Relaxed structures: Ni3V on amorphous ZrO2

The learned potential PET-MAD made the oxide and the electrode by melting and quenching. DFT then relaxed the atoms toward forces of 0.1 eV/Å.

A periodic stack of oxide and electrode (Ni78O84V26Zr42), relaxed in r2SCAN:
230
Lattice="10.5 0 0 0 10.5 0 0 0 25.4411" pbc="T T T"
Zr 3.575 2.475 0.026
Zr 1.267 5.98 0.246
Zr 9.583 9.305 0.62
O 8.266 7.559 0.731
Zr 10.21 2.321 0.785
Zr 6.935 1.017 0.916
O 0.693 4.205 1.03
O 3.658 0.354 1.123
O 0.449 0.359 1.2
O 5.398 2.667 1.17
O 0.421 7.722 1.19
O 5.185 8.04 1.179
O 8.145 2.764 1.37
O 7.852 9.815 1.708
Zr 6.899 4.384 1.806
O 5.013 5.523 1.8
O 2.759 2.576 1.984
O 2.297 6.004 2.135
O 2.763 8.702 2.23
Zr 2.106 0.164 2.421
Zr 7.243 7.909 2.359
Zr 4.053 7.127 2.728
O 7.801 5.883 2.814
O 6.08 0.893 2.922
O 0.063 2.528 2.861
Zr 1.526 4.072 3.025
Zr 4.562 2.422 3.208
Zr 1.074 7.573 3.194
O 0.208 5.673 3.547
O 6.155 3.732 3.636
O 8.891 8.056 3.608
O 0.742 9.584 3.578
O 5.715 7.658 3.795
O 8.749 0.677 4.001
O 3.379 3.981 4.039
O 3.105 0.938 4.058
O 2.788 7.249 4.409
Zr 9.057 6.166 4.6
Zr 6.801 0.654 4.803
Zr 9.746 2.377 4.778
O 8.699 4.194 4.847
O 1.084 3.395 5.008
Zr 9.762 9.639 5.033
O 5.185 2.012 5.263
O 0.246 7.633 5.323
O 5.246 9.854 5.446
O 7.158 6.151 5.645
O 7.716 9.375 5.589
Zr 6.686 3.95 5.681
O 7.766 2.151 5.834
Zr 6.128 7.989 5.83
O 0.024 0.846 5.861
Zr 3.645 0.419 5.953
Zr 2.875 3.723 6.016
O 4.778 4.591 6.319
Zr 2.316 7.446 6.414
O 2.349 9.493 6.383
O 2.044 5.402 6.678
O 4.395 7.283 6.741
O 3.056 2.002 7.101
Ni 10.336 7.902 7.21
Ni 8.191 9.148 7.454
Ni 10.044 0.515 7.685
Ni 0.399 5.448 7.699
Ni 7.285 6.413 7.65
Ni 8.144 2.173 7.764
V 4.84 5.616 7.895
Ni 8.868 4.555 8.165
Ni 1.499 9.524 8.194
Ni 5.415 7.956 8.296
Ni 1.767 1.431 8.424
Ni 6.646 4.177 8.537
Ni 0.154 3.105 8.731
Ni 2.517 5.183 8.689
V 9.285 6.724 8.797
Ni 4.065 1.334 8.981
Ni 5.982 10.137 9.003
Ni 6.27 1.948 9.242
Ni 9.864 9.084 9.22
V 8.217 0.305 9.317
Ni 1.275 7.285 9.31
Ni 3.542 9.398 9.353
Ni 7.57 8.235 9.513
Ni 3.753 6.942 9.731
V 8.576 2.911 9.895
Ni 6.237 6.198 9.899
Ni 0.065 0.906 9.963
Ni 4.439 4.503 9.972
Ni 2.304 3.214 10.086
Ni 0.309 5.131 10.198
V 2.513 0.83 10.647
Ni 8.366 5.253 10.567
Ni 5.42 8.383 10.626
Ni 1.252 9.282 10.653
Ni 6.427 3.762 10.835
Ni 9.612 7.31 10.934
Ni 4.787 0.1 11.071
V 2.572 5.473 11.066
Ni 7.139 9.892 11.23
V 0.256 3.012 11.282
Ni 4.358 2.466 11.351
V 6.676 1.58 11.493
Ni 3.217 8.462 11.641
V 9.612 9.508 11.662
Ni 8.978 1.194 11.756
V 7.403 7.578 11.826
Ni 4.823 6.531 11.978
Ni 1.097 6.916 11.978
Ni 0.813 0.677 12.298
Ni 8.425 3.492 12.283
Ni 2.216 2.574 12.533
V 6.723 5.337 12.45
Ni 3.824 4.433 12.748
V 9.58 5.564 12.826
Ni 3.264 0.135 12.915
Ni 5.251 8.687 13.063
Ni 1.298 8.999 13.112
Ni 6.132 3.146 13.15
Ni 1.304 4.697 13.165
Ni 5.638 0.502 13.384
V 3.066 6.966 13.447
Ni 9.514 7.943 13.401
Ni 7.585 9.585 13.497
V 10.253 2.512 13.748
Ni 7.899 1.674 13.803
Ni 4.086 2.33 13.864
Ni 9.671 0.093 14.069
V 7.146 7.1 14.133
Ni 0.999 6.739 14.518
Ni 1.617 0.553 14.632
V 7.989 4.37 14.61
V 5.305 4.85 14.616
Ni 3.019 8.976 14.839
Ni 4.838 7.147 14.945
V 2.013 2.913 15.079
Ni 2.906 5.157 15.053
Ni 0.368 8.914 15.233
Ni 6.119 2.075 15.285
Ni 9.224 6.353 15.254
V 4.055 0.642 15.396
Ni 5.832 9.369 15.407
V 0.256 4.539 15.519
Ni 8.45 8.632 15.48
V 7.708 0.346 15.76
Ni 8.854 2.622 15.885
Ni 4.189 3.191 16.158
V 0.04 0.941 16.281
Ni 6.878 6.095 16.297
Ni 2.87 7.181 16.454
V 6.654 3.688 16.757
Ni 8.9 4.825 17.044
V 4.549 5.456 16.98
V 0.692 7.382 17.04
Ni 1.657 9.772 16.954
Ni 3.886 9.553 17.086
Ni 2.062 4.611 17.221
Ni 5.208 7.709 17.2
Ni 5.734 0.618 17.253
V 2.535 1.558 17.29
Ni 9.747 9.479 17.308
Ni 8.832 7.218 17.388
Ni 0.174 2.981 17.483
Ni 7.249 8.99 17.495
Ni 8.649 1.091 17.735
O 6.762 3.347 18.543
O 4.715 5.153 18.854
O 3.353 2.065 19.042
O 8.523 5.35 19.016
O 1.142 7.314 19.02
O 5.6 0.846 19.203
O 2.039 4.851 19.24
Zr 6.594 6.327 19.161
O 7.105 8.353 19.318
Zr 0.074 5.586 19.356
O 10.419 3.413 19.547
O 8.339 1.419 19.571
Zr 3.262 6.676 19.556
Zr 0.821 9.388 19.567
Zr 5.077 3.113 19.653
Zr 8.341 3.373 19.929
Zr 3.796 0.079 19.994
O 2.964 8.783 20.007
O 1.519 0.707 20.127
Zr 7.264 10.281 20.063
Zr 1.813 2.865 20.241
O 9.383 9.46 20.222
O 5.157 7.042 20.49
O 6.635 4.633 20.702
O 3.631 3.777 20.976
O 10.227 5.718 21.28
O 5.546 9.879 21.349
O 6.003 2.316 21.364
O 2.877 6.405 21.589
O 3.437 0.999 21.778
O 0.844 8.623 21.782
O 8.788 3.14 21.911
O 7.855 0.163 22.147
O 1.386 3.345 22.231
Zr 5.68 7.894 22.212
Zr 9.401 9.2 22.23
O 7.75 7.875 22.308
Zr 6.417 4.033 22.674
Zr 3.12 4.567 22.784
O 10.394 0.481 22.862
Zr 5.377 1.018 22.92
Zr 10.092 4.676 22.998
O 5.026 5.561 23.048
Zr 2.21 7.767 22.995
O 8.021 5.22 23.074
O 4.033 8.708 23.073
Zr 1.881 0.785 23.27
Zr 8.758 1.651 23.323
O 4.491 3.02 23.474
O 1.515 5.778 23.571
O 6.868 2.259 23.853
O 3.796 0.771 24.2
O 6.046 7.539 24.245
O 9.447 8.595 24.205
O 1.948 9.527 24.239
O 9.789 3.091 24.342
Zr 8.056 6.87 24.285
O 9.888 5.907 24.663
O 1.662 2.025 24.839
O 5.945 10.447 24.894
O 3.085 7.282 25.034
O 3.302 4.589 25.062
Zr 4.901 6.094 25.245
Zr 4.049 9.342 25.25
O 8.818 0.761 25.273
O 6.786 5.244 25.371

A periodic stack of oxide and electrode (Ni78O84V26Zr42), relaxed in r2SCAN:
230
Lattice="10.5 0 0 0 10.5 0 0 0 25.6457" pbc="T T T"
O 5.532 7.116 0.05
O 7.713 9.685 0.13
O 8.297 7.109 0.156
Zr 1.857 3.359 0.32
Zr 6.852 5.57 0.32
O 2.474 1.444 0.676
Zr 9.067 3.183 0.817
O 5.038 1.15 0.856
O 0.248 4.617 1.148
O 0.131 2.08 1.21
O 3.141 6.673 1.262
Zr 9.094 8.711 1.357
O 7.517 2.029 1.52
O 0.171 7.156 1.596
Zr 2.041 8.448 1.689
O 0.477 9.711 1.651
O 3.192 3.642 1.956
O 8.258 4.766 1.961
O 5.756 5.211 2.032
O 3.482 9.909 2.165
Zr 3.789 1.662 2.431
O 8.705 10.353 2.548
Zr 0.064 0.836 2.843
Zr 3.766 5.481 2.779
O 8.106 7.739 2.803
Zr 10.426 5.702 3.065
O 5.558 2.38 3.298
Zr 7.32 1.148 3.435
O 1.887 1.539 3.38
O 6.065 9.915 3.429
Zr 7.021 4.641 3.616
O 9.23 2.143 3.74
O 1.771 5.491 3.651
O 2.21 8.294 3.676
O 4.519 7.148 3.837
Zr 4.127 9.246 4.143
O 5.037 4.682 4.388
Zr 7.314 8.605 4.418
O 9.18 4.732 4.525
O 10.216 7.212 4.498
O 4.072 0.893 4.563
O 0.317 0.119 4.932
O 7.151 6.258 4.946
O 7.169 2.949 4.962
O 8.031 10.427 5.058
O 3.102 3.146 5.345
Zr 2.115 1.108 5.393
Zr 5.045 2.711 5.399
Zr 1.531 7.54 5.478
O 5.544 8.477 5.62
Zr 5.179 6.376 5.726
Zr 9.157 2.888 5.75
O 2.81 9.535 5.797
O 3.094 6.208 6.04
O 0.693 2.754 6.072
Zr 9.101 6.219 6.162
O 8.383 8.207 6.263
O 0.554 5.751 6.389
Zr 9.589 9.92 6.422
Zr 2.002 4.383 6.544
O 5.377 4.37 6.788
O 0.47 8.441 6.899
O 8.949 1.316 7.157
O 8.715 4.318 7.166
Ni 4.979 8.821 7.505
Ni 3.177 10.374 7.596
Ni 1.501 1.914 7.717
Ni 5.457 0.764 7.845
Ni 3.567 6.776 7.846
Ni 6.361 3.016 7.962
Ni 7.817 8.312 8.147
V 4.644 4.74 8.429
V 7.63 0.929 8.562
Ni 3.818 2.331 8.579
Ni 5.943 6.827 8.555
Ni 1.338 7.934 8.582
Ni 10.133 0.675 8.732
Ni 8.193 5.953 8.699
Ni 2.287 4.036 8.987
V 8.705 3.687 9.14
V 6.117 9.243 9.329
Ni 1.907 0.546 9.453
V 3.335 8.603 9.468
Ni 9.632 7.508 9.634
Ni 0.485 2.734 9.669
Ni 0.279 5.301 9.802
Ni 4.32 0.4 9.894
Ni 6.469 4.724 9.881
Ni 2.648 6.162 9.904
V 5.767 2.369 10.067
Ni 8.503 9.664 10.122
Ni 0.358 9.532 10.365
Ni 8.835 1.602 10.576
Ni 4.089 4.207 10.6
V 4.901 6.695 10.6
V 7.377 7.427 10.682
Ni 6.67 0.468 11.014
V 2.787 2.103 10.955
Ni 8.694 5.575 11.043
V 1.092 7.428 11.025
Ni 1.862 4.344 11.406
Ni 2.719 9.978 11.398
Ni 0.561 1.169 11.527
Ni 7.67 3.37 11.543
Ni 10.007 3.574 11.534
V 5.035 9.223 11.517
Ni 3.179 7.508 11.992
Ni 9.528 8.041 11.984
Ni 6.481 5.488 12.108
Ni 5.429 3.23 12.178
V 9.135 0.006 12.362
Ni 4.549 1.001 12.392
Ni 0.168 5.745 12.352
Ni 7.376 9.102 12.494
Ni 4.203 5.406 12.733
Ni 0.902 9.442 12.71
Ni 5.497 7.562 12.991
Ni 6.885 1.632 13.142
Ni 3.323 3.188 13.07
V 0.892 2.916 13.209
Ni 2.261 1.01 13.279
Ni 8.054 6.807 13.343
V 8.675 4.579 13.355
Ni 9.151 2.233 13.475
V 3.389 9.214 13.598
Ni 1.428 7.369 13.702
Ni 1.958 5.019 13.778
V 5.864 10.216 14.019
Ni 6.403 4.147 14.075
Ni 0.184 0.571 14.299
V 9.737 8.594 14.335
Ni 10.129 6.179 14.562
V 3.604 6.841 14.559
Ni 8.213 0.19 14.704
Ni 5.094 2.259 14.713
Ni 6.032 6.297 14.825
Ni 7.229 8.423 14.784
Ni 3.654 0.482 15.077
Ni 4.168 4.551 15.092
Ni 10.293 3.843 15.153
Ni 1.66 9.418 15.156
V 7.57 2.611 15.274
V 2.41 2.927 15.265
Ni 8.177 5.159 15.612
Ni 4.983 8.616 15.68
V 9.928 1.778 16.076
Ni 2.093 5.557 16.07
Ni 5.747 0.49 16.291
Ni 8.861 7.375 16.262
Ni 0.667 7.522 16.305
Ni 9.844 9.739 16.355
V 1.484 0.791 16.614
Ni 6.15 4.552 16.567
Ni 2.901 7.91 16.639
Ni 4.535 6.336 16.76
V 10.287 5.452 16.859
Ni 7.395 9.376 16.897
Ni 3.662 1.938 16.986
V 6.722 7.131 16.969
Ni 7.918 1.097 17.099
Ni 1.191 3.25 17.235
V 3.629 10.013 17.206
Ni 8.504 3.397 17.317
V 5.869 2.568 17.425
Ni 3.679 4.243 17.437
Ni 1.332 9.279 17.802
Ni 8.171 5.619 18.126
Ni 10.143 0.729 18.242
O 0.65 4.865 18.442
O 7.244 8.3 18.508
Zr 9.495 8.364 18.788
Zr 2.262 6.314 18.937
O 4.161 10.038 18.942
O 5.703 2.76 19.22
O 8.342 3.868 19.286
O 3.359 4.603 19.345
O 1.069 8.152 19.467
Zr 5.793 9.106 19.712
O 9.104 6.503 19.81
O 9.356 10.178 19.754
Zr 3.733 2.756 20.008
O 3.63 7.458 20.097
Zr 10.116 4.593 20.192
Zr 2.565 9.482 20.268
O 2.449 1.178 20.453
O 6.725 0.03 20.662
Zr 6.934 3.426 20.737
O 1.293 5.657 20.849
O 6.436 7.496 20.963
O 4.391 9.522 21.398
O 5.144 2.216 21.546
O 0.247 3.223 21.516
Zr 8.677 0.057 21.627
O 5.718 4.828 21.554
Zr 4.667 6.737 21.749
O 7.973 2.09 21.845
O 8.537 4.645 21.799
Zr 8.222 6.727 21.806
O 2.848 3.348 21.946
O 9.326 8.472 21.903
O 1.436 9.839 21.947
Zr 1.609 1.535 22.295
Zr 5.489 0.345 22.476
O 10.128 1.043 22.739
Zr 1.742 5.02 22.779
O 2.328 7.241 22.84
Zr 0.603 8.234 22.992
O 7.303 9.9 23.036
O 10.333 6.194 23.117
Zr 9.314 3.08 23.179
O 3.813 5.441 23.172
O 3.225 0.872 23.428
Zr 4.753 3.52 23.353
O 4.901 7.788 23.392
O 7.342 6.743 23.5
O 5.892 1.87 23.889
O 0.768 3.282 23.99
Zr 6.713 8.349 24.512
O 5.387 10.012 24.556
O 3.365 3.409 24.721
O 6.005 4.42 24.678
O 8.512 2.056 24.782
Zr 3.568 6.922 24.777
O 8.876 4.583 24.889
O 1.768 5.656 24.875
O 0.008 8.238 24.851
Zr 3.602 0.169 25.291
Zr 10.231 6.153 25.277
O 2.796 8.777 25.327
Zr 6.823 1.015 25.468

A periodic stack of oxide and electrode (Ni78O84V26Zr42), relaxed in r2SCAN:
230
Lattice="10.5 0 0 0 10.5 0 0 0 25.8115" pbc="T T T"
O 2.737 2.257 0.093
Zr 7.463 9.554 0.204
O 9.203 3.394 0.291
Zr 3.805 4.153 0.281
Zr 7.313 2.216 0.391
O 5.518 5.375 0.355
O 5.236 2.49 0.604
O 1.552 8.283 0.584
O 0.662 0.888 0.922
O 9.497 8.993 0.946
O 2.695 5.697 1.077
O 5.943 0.201 1.234
O 8.429 0.712 1.212
O 7.835 5.975 1.349
O 3.15 10.424 1.322
O 1.025 3.421 1.712
O 0.027 5.945 1.722
Zr 5.834 6.808 1.773
O 4.448 8.224 1.879
Zr 2.315 1.723 2.208
O 7.331 3.18 2.244
O 7.146 8.435 2.164
O 3.66 3.634 2.388
Zr 9.424 3.946 2.376
Zr 2.347 8.722 2.396
Zr 9.855 0.098 2.507
Zr 9.014 7.247 2.596
Zr 2.008 4.978 2.961
Zr 5.537 2.631 3.149
Zr 5.349 9.853 3.057
O 1.46 0.064 3.192
O 0.025 8.571 3.221
O 4.111 1.144 3.267
O 9.829 2.105 3.268
O 2.215 6.975 3.414
O 8.579 5.373 3.57
O 5.699 6.278 3.662
O 6.52 0.934 3.903
O 3.65 9.281 4.05
O 0.274 4.458 4.086
O 2.077 2.326 4.279
O 8.965 10.292 4.304
O 8.618 7.482 4.727
O 2.98 5.066 4.836
O 5.409 3.346 4.944
O 6.206 9.016 4.873
Zr 2.565 0.278 5.04
Zr 0.156 2.535 5.2
Zr 9.335 5.561 5.447
Zr 6.176 7.037 5.394
Zr 10.195 8.898 5.386
Zr 2.608 7.052 5.472
Zr 7.383 10.486 5.546
O 1.76 8.946 5.588
O 0.439 6.809 5.694
O 0.532 0.622 5.822
O 8.824 3.43 5.799
Zr 3.38 3.471 6.085
O 7.322 5.562 6.213
O 3.668 1.418 6.272
O 4.424 7.245 6.291
O 1.373 3.643 6.384
Zr 6.8 3.437 6.607
O 8.699 9.416 6.693
O 6.82 1.374 6.901
O 4.955 4.305 7.184
Ni 0.906 6.941 7.609
Ni 0.302 0.999 7.827
Ni 9.273 3.345 7.76
Ni 2.813 1.115 7.928
Ni 1.263 3.235 8.191
Ni 7.874 5.381 8.191
Ni 3.194 7.816 8.199
Ni 9.611 9.383 8.344
Ni 8.437 1.191 8.486
Ni 5.977 1.02 8.76
Ni 10.484 5.142 8.863
V 5.094 4.445 9
Ni 2.51 5.371 8.95
Ni 9.263 7.157 9.066
Ni 6.679 7.269 9.091
Ni 5.09 9.104 9.062
Ni 1.5 9.715 9.173
Ni 3.353 3 9.344
Ni 7.169 3.303 9.344
V 1.291 7.421 9.679
Ni 7.587 9.52 9.742
Ni 1.444 1.573 9.814
Ni 4.433 6.622 9.83
V 3.664 0.472 9.896
Ni 9.719 2.828 9.974
V 9.903 0.465 10.29
V 8.648 4.98 10.256
V 1.369 4.041 10.539
Ni 3.248 8.577 10.553
Ni 7.736 1.315 10.727
Ni 5.282 2.455 10.687
Ni 6.371 5.493 10.702
Ni 9.934 8.767 10.681
Ni 5.713 0 10.95
Ni 7.995 7.47 11.056
Ni 4.003 4.495 11.163
Ni 10.396 6.231 11.188
V 5.813 8.215 11.183
Ni 2.35 6.171 11.393
Ni 2.903 2.247 11.599
Ni 1.948 10.391 11.552
Ni 0.543 1.964 11.944
Ni 7.566 3.44 11.852
Ni 1.26 8.147 12.09
Ni 9.95 3.966 12.158
V 7.868 9.76 12.277
V 4.482 6.549 12.386
Ni 8.388 5.742 12.543
V 4.044 0.61 12.662
Ni 6.427 1.39 12.659
Ni 10.249 10.201 12.664
Ni 2.12 4.171 12.877
Ni 9.568 7.796 12.924
Ni 3.504 8.748 12.875
V 8.931 1.831 13.029
Ni 4.648 3.057 12.987
Ni 6.186 4.974 12.971
Ni 6.828 7.421 13.305
V 0.3 5.663 13.509
Ni 1.773 1.05 13.637
Ni 5.699 9.639 13.562
Ni 2.403 6.769 13.825
Ni 4.124 5.026 14.149
V 1.397 9.182 14.196
V 8.592 4.25 14.313
V 6.722 2.99 14.389
Ni 0.393 3.093 14.356
Ni 7.581 0.461 14.504
Ni 5.078 1.34 14.704
V 9.172 9.055 14.719
V 3.055 2.647 14.764
V 4.753 7.696 14.821
Ni 10.184 0.683 14.911
Ni 3.464 10.097 14.883
Ni 8.511 6.595 14.98
Ni 2.021 4.804 15.229
Ni 6.32 5.494 15.259
Ni 0.346 7.255 15.29
Ni 7.027 8.631 15.461
Ni 5.006 3.579 15.913
V 8.904 2.371 15.978
V 10.094 4.962 15.974
Ni 2.578 7.918 16
Ni 1.765 0.908 16.051
Ni 4.072 5.955 16.321
V 5.32 9.947 16.273
Ni 6.585 1.56 16.475
V 0.463 9.416 16.592
Ni 8.464 10.488 16.594
V 1.17 3.005 16.719
Ni 4.021 1.538 16.922
Ni 8.944 7.985 16.873
V 7.181 3.897 17.021
V 6.489 6.984 16.962
V 1.545 6.12 17.075
Ni 3.081 4.025 17.332
Ni 2.933 9.83 17.298
Ni 8.398 5.767 17.466
Ni 10.345 1.231 17.589
Ni 4.535 7.947 17.608
Ni 6.926 9.21 17.944
Ni 9.695 3.655 17.956
Ni 8.134 1.816 18.281
Ni 9.382 9.664 18.439
O 6.692 3.38 18.833
O 4.478 1.408 18.937
O 1.425 6.37 18.88
O 3.652 4.466 19.125
O 2.454 9.754 19.178
Zr 4.535 9.939 19.488
O 4.452 7.795 19.654
O 10.132 8.46 19.736
Zr 4.84 3.093 19.844
O 6.544 9.639 19.819
Zr 7.681 4.891 19.874
Zr 3.221 6.332 19.915
Zr 0.794 10.287 20.034
O 9.619 4.746 20.327
Zr 0.205 6.584 20.506
O 7.008 6.726 20.474
Zr 8.176 8.718 20.57
O 1.468 1.637 20.699
Zr 0.325 3.198 21.196
O 1.916 7.425 21.25
O 6.29 4.019 21.284
O 1.435 4.931 21.352
O 9.194 10.273 21.472
O 4.154 10.498 21.49
O 3.953 2.811 21.685
O 4.111 5.708 21.697
O 9.294 7.226 21.802
O 1.5 9.94 21.956
Zr 5.807 6.809 22.098
O 6.725 1.255 22.246
O 9.315 2.652 22.27
Zr 2.653 1.117 22.483
O 7.08 8.66 22.454
O 4.455 8.23 22.739
Zr 8.689 0.906 23.021
O 1.576 2.843 23.019
Zr 5.739 2.941 22.962
Zr 2.684 4.689 23.017
Zr 2.404 8.365 23.034
Zr 5.583 10.065 22.953
O 7.119 6.047 23.353
O 4.491 1.314 23.714
Zr 8.83 7.64 23.706
O 2.482 6.51 23.955
O 4.304 4.078 24.064
O 0.481 8.057 24.092
O 10.41 1.151 24.301
O 8.973 9.592 24.314
O 2.462 10.166 24.251
O 7.027 3.508 24.509
O 7.245 0.806 24.68
O 9.541 6.016 24.792
O 1.595 4.456 24.942
O 5.384 9.548 24.871
Zr 7.58 5.379 25.262
O 7.397 7.641 25.263
Zr 0.376 9.809 25.268
Zr 0.652 2.682 25.456
Zr 1.024 6.409 25.631
Zr 4.33 0.598 25.71

A periodic stack of oxide and electrode (Ni78O84V26Zr42), relaxed in r2SCAN:
230
Lattice="10.5 0 0 0 10.5 0 0 0 25.093" pbc="T T T"
Zr 0.722 7.106 0.026
O 8.875 2.865 0.149
Zr 7.919 5.165 0.089
Zr 7.031 1.643 0.185
Zr 4.341 6.281 0.22
O 8.432 10.403 0.234
Zr 4.262 9.78 0.347
O 2.461 5.823 0.661
O 0.192 1.175 1.067
O 8.471 7.118 1.18
O 0.546 3.732 1.274
O 3.75 8.04 1.349
O 5.34 0.976 1.44
O 0.254 8.93 1.361
O 2.879 0.264 1.501
O 6.09 8.926 1.661
O 3.227 3.528 1.838
O 5.452 5.986 1.949
O 8.135 4.468 2.02
O 0.454 6.433 1.979
O 7.675 1.614 2.209
Zr 9.423 2.732 2.216
Zr 1.795 4.853 2.467
Zr 1.07 10.479 2.534
Zr 3.88 1.893 2.63
Zr 9.545 7.549 2.956
Zr 6.721 10.395 3.017
Zr 4.643 7.637 3.149
Zr 6.692 4.949 3.33
O 8.481 9.348 3.255
O 10.177 1.24 3.594
O 3.011 6.29 3.559
O 2.257 1.264 3.738
O 5.236 3.477 3.791
O 10.35 3.875 3.78
O 8.043 6.451 4.003
O 0.432 9.045 4.027
O 5.105 0.862 4.11
O 3.291 8.835 4.276
O 5.916 8.825 4.348
O 2.357 3.877 4.412
O 5.488 6.174 4.636
O 0.077 6.491 4.647
O 7.692 3.725 4.713
O 7.616 0.789 4.855
Zr 0.936 2.419 4.899
Zr 1.76 7.628 5.067
Zr 9.307 10.202 5.063
Zr 3.882 4.886 5.208
Zr 6.261 2.292 5.26
Zr 9.339 4.994 5.425
Zr 6.889 7.443 5.807
Zr 4.33 9.865 5.811
O 0.372 0.7 5.959
O 8.473 8.624 6.002
O 3.053 6.431 6.136
O 10.199 3.329 6.414
O 4.846 3.47 6.421
O 7.744 5.742 6.467
O 5.344 0.978 6.636
Ni 2.091 0.709 6.81
O 5.301 8.32 6.792
Ni 1.368 8.997 7.217
Ni 0.446 6.763 7.539
V 3.916 2.076 7.56
Ni 2.795 5.49 7.706
Ni 10.313 0.334 7.763
Ni 0.615 4.349 7.827
Ni 9.009 8.631 7.934
Ni 7.851 4.758 8.017
V 9.438 2.655 8.151
Ni 4.947 4.302 8.22
Ni 5.612 0.467 8.455
Ni 8.08 0.68 8.543
Ni 3.207 9.941 8.461
V 2.478 7.625 8.662
V 5.15 8.415 8.659
Ni 7.335 6.906 8.81
V 1.582 1.505 9.012
V 6.974 2.748 9.028
Ni 2.719 3.712 9.28
V 9.579 6.05 9.3
Ni 0.403 8.354 9.303
Ni 1.37 5.7 9.523
Ni 7.167 9.238 9.476
Ni 4.726 2.412 9.803
Ni 4.153 6.162 9.8
Ni 9.822 10.297 9.931
Ni 6.294 5.006 9.986
Ni 0.383 3.237 10.15
Ni 8.598 4.097 10.148
V 4.042 0.22 10.436
Ni 6.463 0.928 10.568
Ni 8.76 1.773 10.585
Ni 8.893 7.878 10.569
Ni 3.51 8.443 10.593
Ni 1.666 10.036 10.636
V 6.299 7.212 10.82
Ni 2.58 2.095 11.09
Ni 1.19 7.405 11.241
V 4.286 3.933 11.447
Ni 2.418 5.106 11.399
Ni 5.739 9.304 11.424
Ni 6.682 3.184 11.465
Ni 10.399 5.363 11.488
Ni 8.044 10.151 11.555
V 0.383 1.296 11.812
Ni 8.092 5.791 11.771
Ni 10.231 9.293 12.08
V 3.765 6.863 12.164
Ni 4.801 1.374 12.28
Ni 9.235 3.197 12.335
Ni 5.814 5.438 12.398
Ni 1.082 3.629 12.492
Ni 7.738 8.142 12.668
Ni 2.48 0.584 12.935
V 1.878 8.726 12.947
V 9.856 7.094 13.033
Ni 4.135 9.415 13.038
Ni 9.084 0.724 13.301
V 7.049 1.761 13.259
Ni 1.514 6.154 13.383
Ni 3.057 2.744 13.469
Ni 5.628 7.548 13.545
Ni 5.29 3.339 13.563
Ni 6.535 10.014 13.592
Ni 7.489 4.101 13.672
Ni 3.652 5.074 13.685
Ni 9.875 4.85 14.021
Ni 0.366 2.201 14.134
Ni 7.638 6.317 14.107
Ni 0.593 10.318 14.201
Ni 3.41 7.457 14.468
V 9.15 9.157 14.484
V 4.621 1.215 14.81
V 1.685 4.121 14.794
Ni 8.746 2.541 14.894
V 5.674 5.311 14.976
Ni 2.68 9.699 15.003
Ni 1.017 7.836 15.077
Ni 7.121 8.285 15.282
V 4.952 9.249 15.371
Ni 9.327 6.952 15.516
V 7.541 0.403 15.596
V 2.016 1.474 15.601
Ni 6.436 2.866 15.616
Ni 3.939 3.491 15.623
V 8.385 4.64 16.017
Ni 0.578 5.507 16.129
Ni 3.092 5.762 16.07
Ni 9.833 0.768 16.166
Ni 5.086 7.097 16.334
Ni 0.089 3.108 16.567
V 0.872 9.712 16.708
Ni 2.884 8.057 16.94
Ni 8.772 8.923 16.901
Ni 5.84 0.971 17.048
Ni 7.341 6.589 16.966
Ni 3.698 10.339 16.997
Ni 8.222 2.391 17.154
Ni 5.434 4.743 17.154
Ni 0.257 7.523 17.279
Ni 3.604 2.111 17.404
V 6.277 9.032 17.455
V 2.427 4.163 17.555
O 0.769 3.34 18.433
O 8.523 5.653 18.626
O 0.967 10.112 18.551
O 6.218 0.042 18.788
Zr 8.304 0.233 18.936
O 3.433 0.882 18.851
O 7.828 2.244 18.982
O 0.36 6.914 19.044
O 3.1 7.993 18.973
O 5.185 4.226 19.114
Zr 4.415 6.302 19.109
O 5.74 8.105 19.105
Zr 1.298 1.509 19.175
O 2.678 5.016 19.198
Zr 7.223 4.104 19.325
Zr 0.012 4.993 19.301
Zr 7.737 7.341 19.492
Zr 1.224 8.543 19.764
Zr 4.423 9.667 19.753
O 9.051 8.942 19.872
Zr 4.315 2.558 19.984
O 9.979 1.212 20.125
O 9.009 4.077 20.556
O 6.275 6.161 20.566
O 2.304 2.163 20.805
O 2.652 9.638 20.899
O 7.635 0.169 21.133
O 4.736 0.915 21.139
O 6.604 3.048 21.072
O 0.785 5.168 21.224
O 3.711 6.744 21.394
O 8.748 6.873 21.368
Zr 8.675 2.02 21.566
O 5.14 8.87 21.575
O 4.078 3.61 21.717
O 0.636 8.442 21.708
Zr 9.131 8.995 21.983
Zr 2.623 5.14 22.16
Zr 9.463 5.239 22.319
Zr 6.029 0.06 22.51
Zr 5.736 7.046 22.473
Zr 2.709 8.511 22.661
O 9.616 0.26 22.822
Zr 3 1.742 22.782
O 9.867 3.16 22.77
O 7.223 8.635 22.901
Zr 5.855 3.591 22.964
O 7.572 4.867 23.043
O 7.277 1.775 23.185
O 4.676 5.351 23.422
O 1.889 6.586 23.365
O 2.123 3.603 23.503
O 3.624 10.292 23.452
O 4.796 2.007 23.695
O 1.331 1.196 23.853
O 4.358 7.898 23.955
O 9.554 8.307 24.061
O 9.893 5.503 24.349
O 1.618 8.899 24.368
Zr 0.43 2.913 24.513
O 6.085 10.213 24.512
O 6.566 6.711 24.558
Zr 10.456 10.212 24.639
O 6.397 3.681 25.067
Zr 7.579 8.569 25.078
